Relaxed structures: Pm-3m Ti3InN(100) on I-42d MgGeP2(001)

2 cells of Ti3InN(100) on 1 of MgGeP2(001), with [01-1] along [100]; the film is strained by −2.8% and −2.8% in the plane and +3.7% along its normal. The learned potential PET-MAD placed the film on the substrate, for up to three pairs of terminations. DFT then relaxed up to 6 Å on each side of the interface, with the rest of the substrate held and the rest of the film rigid, and the same atoms of each slab alone.

The interface (7 Ge, 6 In, 7 Mg, 6 N, 14 P and 18 Ti atoms), relaxed in r2SCAN+rVV10:
58
Lattice="5.7457 0 0 0 5.7457 0 0 0 44.8" pbc="T T F"
P 1.785 5.027 7.039
Mg 2.581 3.058 8.33
Ge 0.434 5.415 8.682
P 4.481 4.212 9.718
P 1.267 1.479 9.822
Mg 2.942 0.008 11.066
Ge 5.731 2.866 11.18
P 1.465 4.161 12.431
P 4.308 1.596 12.48
Mg 0 0 13.78
Ge 2.873 2.873 13.78
P 1.61 1.436 15.104
P 4.136 4.309 15.104
Ge 2.873 0 16.427
Mg 0 2.873 16.427
P 4.309 1.263 17.751
P 1.436 4.483 17.751
Ge 0 0 19.074
Mg 2.873 2.873 19.074
P 1.274 1.433 20.343
P 4.476 4.346 20.462
Ge 0.048 2.837 21.69
Mg 2.79 0.053 21.781
P 4.277 1.73 23.081
P 1.436 4.083 23.055
Mg 5.25 5.348 24.027
Ge 3.263 3.325 24.44
P 1.409 0.643 25.461
Ti 3.04 4.797 26.616
Ti 2.738 1.997 26.83
Ti 5.623 2.198 26.761
N 4.288 0.659 27.038
Ti 0.138 5.12 27.017
N 1.4 3.538 27.108
Ti 4.269 0.681 29.15
In 4.292 3.547 29.081
In 1.413 0.71 29.177
Ti 1.445 3.577 29.174
N 4.285 0.689 31.337
Ti 2.799 2.073 31.296
Ti 5.656 2.192 31.306
N 1.412 3.562 31.349
Ti 2.92 4.928 31.3
Ti 0.03 5.054 31.296
In 1.414 0.687 33.483
Ti 4.288 0.685 33.486
Ti 1.415 3.558 33.486
In 4.286 3.56 33.483
N 4.282 0.686 35.581
N 1.409 3.559 35.581
Ti 2.849 2.126 35.685
Ti 5.72 2.122 35.682
Ti 2.847 4.995 35.682
Ti 5.722 4.999 35.685
Ti 4.286 0.689 37.677
Ti 1.413 3.562 37.677
In 1.412 0.688 37.92
In 4.285 3.561 37.92

The strained slab of Pm-3m Ti3InN(100) alone (6 In, 6 N and 18 Ti atoms), relaxed in r2SCAN+rVV10:
30
Lattice="5.7457 0 0 0 5.7457 0 0 0 25.6" pbc="T T F"
N 4.302 0.63 7.25
N 1.429 3.503 7.25
Ti 2.866 2.066 7.484
Ti 5.739 2.066 7.484
Ti 2.866 4.939 7.484
Ti 5.739 4.939 7.484
In 1.429 0.63 9.558
Ti 4.302 0.63 9.559
Ti 1.429 3.503 9.559
In 4.302 3.503 9.558
N 4.302 0.63 11.731
Ti 2.866 2.066 11.729
Ti 5.739 2.066 11.729
N 1.429 3.503 11.731
Ti 2.866 4.939 11.729
Ti 5.739 4.939 11.729
In 1.429 0.631 13.892
Ti 4.303 0.629 13.895
Ti 1.43 3.502 13.895
In 4.302 3.504 13.892
N 4.297 0.63 15.99
N 1.424 3.503 15.99
Ti 2.864 2.07 16.094
Ti 5.735 2.066 16.091
Ti 2.862 4.939 16.091
Ti 5.737 4.943 16.094
Ti 4.301 0.633 18.086
Ti 1.428 3.506 18.086
In 1.428 0.632 18.329
In 4.301 3.505 18.329

The interface (7 Ge, 6 In, 7 Mg, 6 N, 14 P and 18 Ti atoms), relaxed in r2SCAN+rVV10:
58
Lattice="5.7457 0 0 0 5.7457 0 0 0 44.8" pbc="T T F"
P 1.785 5.027 6.888
Mg 2.581 3.058 8.179
Ge 0.434 5.415 8.531
P 4.481 4.212 9.567
P 1.267 1.479 9.671
Mg 2.942 0.008 10.915
Ge 5.731 2.866 11.029
P 4.308 1.596 12.328
P 1.465 4.161 12.28
Mg 0 0 13.629
Ge 2.873 2.873 13.629
P 1.61 1.436 14.953
P 4.136 4.309 14.953
Ge 2.873 0 16.276
Mg 0 2.873 16.276
P 4.309 1.263 17.6
P 1.436 4.483 17.6
Ge 0 0 18.923
Mg 2.873 2.873 18.923
P 1.264 1.458 20.215
P 4.478 4.313 20.262
Mg 2.84 0.032 21.542
Ge 0.018 2.867 21.566
P 4.288 1.626 22.87
P 1.392 4.206 22.908
Ge 3.066 3.153 24.185
Mg 5.628 5.723 24.293
P 1.783 1.56 25.334
In 3.497 0.17 26.909
In 0.261 3.378 26.946
Ti 3.108 3.023 27.011
Ti 0.609 0.517 27.13
Ti 4.736 1.794 29.127
Ti 1.848 4.634 29.127
N 0.41 0.33 29.226
Ti 1.865 1.759 29.183
N 3.287 3.208 29.153
Ti 4.7 4.656 29.176
In 3.299 0.344 31.33
Ti 0.427 0.353 31.347
In 0.415 3.225 31.326
Ti 3.288 3.219 31.321
N 0.419 0.349 33.485
Ti 1.856 1.783 33.509
Ti 4.73 1.788 33.511
N 3.292 3.222 33.485
Ti 1.857 4.661 33.511
Ti 4.729 4.656 33.509
Ti 0.426 0.348 35.675
In 3.299 0.35 35.654
In 0.426 3.223 35.654
Ti 3.299 3.221 35.675
Ti 1.86 1.784 37.721
Ti 4.736 1.783 37.722
Ti 1.863 4.656 37.722
Ti 4.733 4.657 37.721
N 0.427 0.347 37.98
N 3.3 3.22 37.98

The strained slab of Pm-3m Ti3InN(100) alone (6 In, 6 N and 18 Ti atoms), relaxed in r2SCAN+rVV10:
30
Lattice="5.7457 0 0 0 5.7457 0 0 0 25.6" pbc="T T F"
In 3.282 0.393 7.288
In 0.409 3.265 7.288
Ti 0.409 0.393 7.458
Ti 3.282 3.265 7.458
N 0.408 0.392 9.541
Ti 1.845 1.829 9.524
Ti 4.718 1.829 9.524
N 3.281 3.265 9.541
Ti 1.845 4.702 9.524
Ti 4.718 4.702 9.524
Ti 0.408 0.392 11.682
In 3.281 0.392 11.683
In 0.409 3.265 11.683
Ti 3.281 3.265 11.682
N 0.407 0.391 13.836
N 3.28 3.264 13.836
Ti 1.844 1.826 13.86
Ti 4.718 1.83 13.862
Ti 1.845 4.703 13.862
Ti 4.717 4.699 13.86
Ti 0.413 0.391 16.026
In 3.287 0.392 16.005
In 0.414 3.265 16.005
Ti 3.286 3.264 16.026
Ti 1.848 1.826 18.072
Ti 4.723 1.825 18.073
Ti 1.85 4.698 18.073
Ti 4.721 4.699 18.072
N 0.414 0.389 18.331
N 3.287 3.262 18.331
